Relaxed structures from a DFT study of the fcc Cu(001) / bcc Mo(001) junction

They can include metastable forms and reference structures, such as a clean host or a free molecule. Learned potentials proposed many of the starting structures, and made any amorphous part.

One of the parted halves (Mo35, net moment 5.6 μB), relaxed in r2SCAN with the first 15 atoms held:
35
Lattice="7.0983 0 0 0 7.0983 0 0 0 35" pbc="T T F"
Mo 5.679 0.711 24.615
Mo 2.84 2.13 24.615
Mo 0 3.55 24.615
Mo 4.259 4.97 24.615
Mo 1.42 6.389 24.615
Mo 3.549 0.001 26.183
Mo 0.71 1.421 26.183
Mo 4.969 2.84 26.183
Mo 2.13 4.26 26.183
Mo 6.389 5.68 26.183
Mo 5.679 0.711 27.751
Mo 2.84 2.13 27.751
Mo 0 3.55 27.751
Mo 4.259 4.97 27.751
Mo 1.42 6.389 27.751
Mo 5.871 0.733 18.499
Mo 2.832 2.143 18.515
Mo 6.874 3.512 18.494
Mo 4.386 5.079 18.499
Mo 1.347 6.287 18.509
Mo 3.546 0.01 19.857
Mo 0.741 1.431 19.887
Mo 4.928 2.83 19.893
Mo 2.131 4.252 19.859
Mo 6.397 5.683 19.91
Mo 5.679 0.71 21.49
Mo 2.836 2.13 21.507
Mo 7.097 3.551 21.485
Mo 4.252 4.975 21.489
Mo 1.43 6.386 21.494
Mo 3.547 0.002 23.037
Mo 0.715 1.421 23.041
Mo 4.962 2.84 23.042
Mo 2.131 4.259 23.037
Mo 6.39 5.68 23.051
